Relaxed point defects in Ba3Ta2S8 (P2/m)

Each is one defect in a periodic cell, named by the atoms that it adds and removes. Nearby atoms may have rearranged, and its site needn't be the most stable one. Unless it was free, the lattice is the bulk crystal's, which may come from another functional.

One S vacancy (Ba18S47Ta12, charge +2), loosely relaxed in r2SCAN+rVV10:
77
Lattice="0 13.7185 0 -11.9711 6.8592 -0.0031 7.8745 0 11.9143" pbc="T T T"
Ba -8.344 10.444 0.459
S -8.282 13.72 0.535
Ba -8.32 16.996 0.457
S -5.618 5.24 1.674
S -5.623 8.465 1.689
S -5.458 12.062 1.753
S -5.451 15.359 1.751
S -2.141 5.101 1.873
S -2.138 8.605 1.882
S -1.999 11.957 1.875
S -1.979 15.483 1.875
Ta -3.446 13.735 2.13
Ta -3.577 6.851 2.186
S 1.336 5.134 2.273
S -10.32 8.514 2.278
S 1.342 8.586 2.259
S -10.33 18.922 2.273
S -7.87 10.376 3.579
S -7.872 17.095 3.587
Ba -7.723 13.733 3.678
Ta 1.501 3.425 3.773
Ba -7.748 6.849 3.754
Ta 1.516 10.286 3.76
Ba -4.038 10.327 4.129
Ba -4.056 17.105 4.134
Ba -0.394 6.867 4.298
Ba -0.291 13.717 4.312
S -3.571 13.716 4.444
S -3.72 6.843 4.466
S -0.657 3.353 4.652
S -0.641 10.36 4.655
S 2.121 5.116 5.719
S 2.138 8.59 5.708
S 2.196 1.717 5.756
S 2.188 12 5.772
Ta 3.869 3.426 5.984
Ta 3.851 10.306 6.012
S -6.227 11.958 6.127
S -6.237 15.478 6.134
S -6.305 8.619 6.169
S -6.294 18.807 6.174
S -3.355 10.254 7.254
S -3.343 17.165 7.259
S -0.585 6.876 7.459
Ba -3.824 6.851 7.622
Ba -3.652 13.706 7.584
S -0.371 13.732 7.566
Ba 0.011 3.374 7.773
Ba -0.024 10.356 7.783
Ta -5.538 10.326 8.007
Ta -5.525 17.097 8
Ba 3.814 6.857 8.097
Ba 3.684 13.726 8.226
S 3.702 3.564 8.355
S 3.698 10.161 8.367
S -5.617 8.581 9.521
S -5.528 15.403 9.544
S -5.614 18.84 9.52
S -5.527 12.017 9.551
Ta -0.66 6.866 9.721
Ta -0.647 13.739 9.91
S -2.082 11.961 10.046
S -2.098 15.489 10.045
S -2.07 5.145 10.22
S -2.08 8.576 10.225
S 1.458 12.032 10.192
S 1.453 15.387 10.199
S 1.201 5.238 10.337
S 1.197 8.491 10.347
S 4.288 6.866 11.295
S 4.296 13.718 11.383
Ba 4.262 3.34 11.478
Ba 4.283 10.362 11.483
Ta 2.132 6.861 11.815
Ba 7.813 6.851 11.891
Ta 1.996 13.68 11.863
Ba 7.773 13.71 11.901

One Ba vacancy (Ba17S48Ta12, charge -2), loosely relaxed in r2SCAN+rVV10:
77
Lattice="0 13.7185 0 -11.9711 6.8592 -0.0031 7.8745 0 11.9143" pbc="T T T"
Ba -11.767 13.638 0.029
Ta -5.973 6.645 0.087
Ba 0.037 13.681 0.143
Ba -8.381 10.289 0.427
S -8.421 13.705 0.451
Ba -8.398 17.07 0.453
S -8.287 6.928 0.593
S -5.638 11.988 1.625
S -5.592 15.413 1.553
S -5.367 8.481 1.746
S -1.996 5.112 1.762
S -5.488 5.157 1.801
S -1.789 8.629 1.754
S -2.035 15.49 1.832
S -2.117 11.921 1.854
Ta -3.472 13.744 1.931
Ta -3.327 6.995 2.016
S 1.346 1.707 2.4
S 1.38 11.977 2.359
S 1.603 5.137 2.457
S 1.66 8.554 2.517
S -7.823 10.195 3.572
S -7.803 17.24 3.589
Ba -7.684 13.735 3.675
Ba -8.047 6.875 3.757
Ta 1.4 3.336 3.956
Ta 1.41 10.398 3.968
Ba -3.948 17.125 4.05
Ba -4.068 10.345 4.092
S -4.074 13.762 4.185
Ba -0.244 6.869 4.338
S -3.501 6.93 4.353
S -0.752 3.624 4.694
S -0.752 10.144 4.665
S 2.13 1.839 5.832
S 2.253 5.162 5.792
S 2.147 11.928 5.806
S 2.229 8.626 5.857
Ta -7.963 10.358 5.913
Ta -7.929 17.098 5.915
S -6.277 8.579 6.17
S -6.227 11.989 6.184
S -6.26 15.433 6.183
S -6.238 18.856 6.218
S -3.428 10.222 7.187
S -3.429 17.179 7.175
S -0.517 13.787 7.319
Ba -3.71 6.832 7.546
S -0.461 6.916 7.542
Ba -3.716 13.703 7.452
Ba -0.159 3.493 7.803
Ba -0.1 10.337 7.756
Ta -5.584 10.222 8.138
Ba 3.618 13.745 8.204
Ta -5.58 17.198 8.167
Ba 3.684 6.894 8.261
S 3.835 3.422 8.367
S 3.855 10.366 8.387
S -5.512 15.357 9.54
S -5.503 8.491 9.616
S -5.443 11.968 9.605
Ta -0.595 13.79 9.602
S -5.356 18.805 9.733
Ta -0.61 7.01 9.877
S -2.004 11.955 9.945
S 1.36 12.091 10.046
S 1.327 15.357 10.048
S -2.125 15.476 9.978
S -1.966 5.133 10.136
S -2.174 8.635 10.084
S 1.445 5.165 10.214
S 1.364 8.503 10.185
S 4.144 13.678 11.33
S 4.213 6.87 11.367
Ba 4.246 3.397 11.469
Ba 4.205 10.243 11.484
Ta 1.739 13.63 11.906

One Ta vacancy (Ba18S48Ta11, charge -5), loosely relaxed in r2SCAN+rVV10:
77
Lattice="0 13.7185 0 -11.9711 6.8592 -0.0031 7.8745 0 11.9143" pbc="T T T"
Ba -0.311 6.865 0.038
Ta -5.985 13.741 0
Ba -8.205 10.097 0.375
Ba -8.192 17.329 0.368
S -8.311 6.854 0.492
S -8.301 13.75 0.61
S -1.92 1.758 1.7
S -1.917 11.966 1.707
S -5.433 12.087 1.74
S -5.431 15.379 1.729
Ta -3.83 6.864 1.825
S -5.538 5.129 1.901
S -2.095 5.116 1.926
S -5.54 8.599 1.905
S -2.107 8.621 1.926
Ta -3.35 13.717 1.969
S 1.357 5.151 2.321
S 1.351 8.537 2.349
S 1.502 1.697 2.399
S 1.487 11.992 2.38
Ba -7.62 6.863 3.584
S -7.893 10.346 3.564
S -7.899 17.058 3.555
Ba -7.808 13.711 3.715
Ta 1.485 3.488 3.85
Ta 1.478 10.224 3.853
Ba -3.944 10.198 4.048
Ba -3.938 17.254 4.04
Ba -0.573 6.859 4.288
S -3.519 13.717 4.325
S -3.662 6.856 4.427
Ba -0.287 13.719 4.379
S -0.679 3.366 4.714
S -0.685 10.363 4.722
S 2.2 1.726 5.784
S 2.147 5.106 5.773
S 2.136 8.621 5.793
S 2.215 11.997 5.759
Ta -8.029 17.15 5.947
Ta 3.935 3.429 5.962
S -6.242 8.611 6.142
S -6.296 11.99 6.125
S -6.233 18.816 6.112
S -6.311 15.438 6.152
S -3.411 10.355 7.197
S -3.418 17.075 7.187
S -0.436 6.86 7.481
Ba -3.808 13.717 7.532
Ba -3.525 6.854 7.62
S -0.575 13.701 7.587
Ba -0.161 3.52 7.865
Ba -0.148 10.184 7.869
Ta -5.575 10.23 8.057
Ta -5.582 17.209 8.062
Ba 3.711 13.716 8.194
Ba 3.523 6.853 8.325
S 3.801 10.373 8.349
S 3.799 3.368 8.351
S -5.604 12.025 9.505
S -5.576 15.448 9.538
S -5.441 8.572 9.59
S -5.462 18.905 9.559
Ta -0.745 13.701 9.943
S -1.995 5.098 9.985
S 1.442 5.112 10.004
S -1.996 8.602 9.982
S 1.443 8.583 10.007
Ta -0.265 6.853 10.078
S -2.182 11.954 10.222
S 1.329 12.058 10.203
S 1.345 15.349 10.153
S -2.171 15.465 10.192
S 4.205 13.727 11.301
S 4.214 6.866 11.414
Ba 4.118 3.621 11.537
Ba 4.087 10.111 11.537
Ba -3.784 6.854 11.872

One interstitial S atom (Ba18S49Ta12, charge -2), loosely relaxed in r2SCAN+rVV10:
79
Lattice="0 13.7185 0 -11.9711 6.8592 -0.0031 7.8745 0 11.9143" pbc="T T T"
Ba 0.03 6.901 0.076
Ba -8.315 10.288 0.353
S -8.297 13.691 0.532
Ba -8.365 17.182 0.51
S -8.305 7.048 0.554
S -5.476 5.117 1.607
S -1.939 5.029 1.713
S -5.439 12.045 1.734
S -5.504 8.459 1.82
S -1.857 11.921 1.792
S -5.539 15.372 1.764
S -2.145 15.427 1.798
Ta -3.472 6.715 2.033
S -2.068 8.558 1.992
S 1.192 1.895 2.086
Ta -3.45 13.509 2.057
S 1.377 8.718 2.337
S 1.56 5.242 2.359
S -10.21 19.072 2.443
S -7.92 10.146 3.499
S -7.749 17.064 3.617
Ta 1.514 3.392 3.727
Ba -7.569 6.812 3.722
Ba -7.813 13.696 3.668
Ta 1.488 10.404 3.911
Ba -3.939 17.008 4.052
Ba -3.935 10.165 4.226
S -3.808 6.476 4.279
Ba -0.312 13.831 4.274
Ba -0.389 6.761 4.352
S -3.572 13.608 4.392
S -0.625 10.76 4.523
S -0.654 3.428 4.702
S 2.159 1.718 5.639
S 2.201 5.141 5.69
S 2.092 8.677 5.734
Ta 3.882 3.469 5.946
S 2.27 11.991 5.864
S -2.043 8.555 5.957
S -6.342 11.988 6.02
Ta -7.963 17.17 5.956
S -6.187 8.673 6.186
S -6.286 18.853 6.209
S -6.246 15.432 6.261
S -3.433 17.139 7.204
S -3.469 10.747 7.389
Ba -3.701 6.747 7.548
S -0.508 13.61 7.518
S -0.276 6.473 7.631
Ba -3.781 13.824 7.635
Ba -0.161 10.167 7.685
Ba -0.147 3.289 7.855
Ta -5.585 10.391 8.008
Ba 3.475 6.813 8.182
Ba 3.718 13.696 8.229
Ta -5.6 17.117 8.178
S 3.659 3.365 8.285
S 3.832 10.142 8.405
S 6.115 5.364 9.45
S -5.655 18.968 9.542
S -5.468 8.725 9.591
S -5.287 15.618 9.823
Ta -0.628 6.708 9.877
S -2.03 8.551 9.906
Ta -0.64 13.504 9.852
S 1.409 8.455 10.08
S -2.235 11.917 10.123
S -1.949 15.42 10.103
S 1.454 15.367 10.139
S 1.349 12.038 10.18
S -2.158 18.742 10.2
S 1.376 5.108 10.315
Ba 4.254 3.479 11.396
S 4.212 7.04 11.354
S 4.209 13.689 11.374
Ba 4.218 10.285 11.553
Ba -4.128 6.896 11.832
Ta 1.89 6.926 11.908
Ta 1.895 13.909 11.911

One interstitial Ba atom (Ba19S48Ta12, charge +2), loosely relaxed in r2SCAN+rVV10:
79
Lattice="0 13.7185 0 -11.9711 6.8592 -0.0031 7.8745 0 11.9143" pbc="T T T"
Ta -6.002 13.705 0.012
S -8.311 6.885 0.536
Ba -8.316 10.287 0.453
S -8.321 13.705 0.546
Ba -8.036 17.151 0.45
S -5.495 8.511 1.746
S -1.984 8.59 1.748
S -1.993 11.998 1.744
S -5.488 15.385 1.738
S -5.494 5.204 1.751
S -5.508 12.064 1.75
S -2.051 5.057 1.894
S -2.023 15.532 1.893
Ta -3.464 6.854 2.042
Ta -3.457 13.758 2.025
S 1.434 8.565 2.274
S 1.452 12.008 2.278
S 1.469 1.705 2.4
S 1.472 5.164 2.405
S -7.866 10.29 3.572
S -7.839 17.151 3.569
Ba -7.754 6.901 3.695
Ba -7.747 13.698 3.704
Ta 1.505 10.278 3.816
Ta 1.442 3.431 3.918
Ba -4.069 10.295 4.098
Ba -4.071 17.149 4.144
Ba -0.368 13.701 4.339
S -3.632 6.916 4.369
Ba -0.375 6.875 4.352
S -3.632 13.672 4.358
S -0.674 10.298 4.62
S -0.731 3.44 4.704
S 2.168 8.607 5.717
S 2.174 11.992 5.732
S 2.156 1.75 5.781
S 2.167 5.125 5.779
Ta 3.935 3.439 5.956
Ta 3.936 10.32 5.958
S -6.26 8.605 6.132
S -6.252 11.978 6.124
S -6.266 15.465 6.185
S -6.256 18.847 6.181
S -3.365 10.277 7.203
S -3.414 17.137 7.285
S -0.458 6.822 7.539
S -0.474 13.778 7.527
Ba -3.719 6.832 7.559
Ba -3.73 13.716 7.55
Ba -0.031 3.438 7.81
Ba -0.019 10.29 7.759
Ta -5.538 10.281 7.989
Ta -5.594 17.134 8.085
Ba 3.664 6.835 8.209
Ba 3.663 13.754 8.219
S 3.77 3.427 8.337
S 3.746 10.278 8.34
S -5.556 8.561 9.514
S -5.574 12.02 9.497
S -5.521 15.424 9.633
S -5.547 18.869 9.618
Ta -0.628 6.904 9.866
Ta -0.621 13.702 9.851
S -2.064 8.674 10.004
S -2.044 11.913 10.013
S -2.091 5.14 10.162
S 1.413 5.203 10.159
S 1.396 8.514 10.158
S 1.397 12.062 10.16
S -2.095 15.444 10.159
S 1.404 15.365 10.156
S 4.225 6.853 11.365
S 4.214 13.737 11.371
Ba 4.228 3.425 11.452
Ba 3.943 10.29 11.456
Ta 1.898 6.836 11.907
Ba -4.084 7.224 11.909
Ba -4.097 13.338 11.904
Ba -4.091 17.158 11.902

Ta in place of one Ba atom (Ba17S48Ta13, charge +3), loosely relaxed in r2SCAN+rVV10:
78
Lattice="0 13.7185 0 -11.9711 6.8592 -0.0031 7.8745 0 11.9143" pbc="T T T"
Ta -6.024 6.73 0.02
Ba 0.082 13.712 0.219
Ba -8.257 10.244 0.394
Ba -8.287 17.144 0.396
S -8.336 6.85 0.644
S -8.435 13.712 0.613
S -5.592 15.411 1.539
S -5.605 12.006 1.572
S -5.477 5.125 1.71
S -5.448 8.523 1.683
S -1.976 5.129 1.816
S -1.918 8.632 1.821
S -2.084 11.931 1.902
S -2.047 15.49 1.902
Ta -3.409 6.922 1.988
Ta -3.458 13.725 2.059
S 1.404 5.004 2.268
S 1.416 8.734 2.303
S 1.325 1.536 2.83
S 1.254 12.22 2.838
S -7.911 10.188 3.594
S -7.939 17.314 3.589
Ba -7.312 6.879 3.69
Ba -7.647 13.719 3.679
Ta 1.405 3.599 4.048
Ba -3.968 10.311 4.045
Ba -3.921 17.137 4.039
Ta 1.376 10.17 4.063
S -4.182 13.732 4.218
S -3.711 6.876 4.326
Ba -0.414 6.872 4.3
S -0.751 3.731 4.741
Ta 0.979 13.749 4.719
S -0.778 10.025 4.755
S -1.043 13.778 5.585
S 2.233 5.111 5.804
S 2.209 8.66 5.825
Ta -7.801 10.374 5.944
Ta -7.804 17.07 5.922
S 2.079 1.748 5.983
S 2.063 12.024 5.977
S -6.229 15.431 6.115
S -6.255 8.585 6.184
S -6.19 11.997 6.156
S -6.236 18.848 6.202
S -3.427 10.196 7.179
S -3.438 17.201 7.174
S -0.458 6.873 7.549
Ba -3.629 13.713 7.468
Ba -3.681 6.84 7.574
Ba -0.16 3.515 7.826
Ba -0.116 10.208 7.832
Ta -5.528 10.223 8.17
Ba 3.766 13.725 8.237
Ta -5.542 17.21 8.176
S 3.829 3.435 8.332
Ba 3.661 6.874 8.289
S 3.828 10.326 8.321
S -5.522 15.353 9.498
S -5.48 8.509 9.648
S -5.444 12.002 9.571
S -1.965 11.983 9.725
S -5.406 18.839 9.719
S -2.012 15.451 9.752
Ta -0.65 6.916 9.878
S 1.367 12.137 10.046
S 1.355 15.282 10.032
S -2.129 8.63 10.146
S -2.054 5.106 10.154
S 1.4 5.172 10.179
S 1.374 8.481 10.196
Ta -0.598 13.733 10.277
S 4.324 13.687 11.346
S 4.22 6.852 11.368
Ba 4.305 3.476 11.479
Ba 4.252 10.196 11.47
Ba -4.08 13.728 11.859
Ta 2.106 13.682 11.85
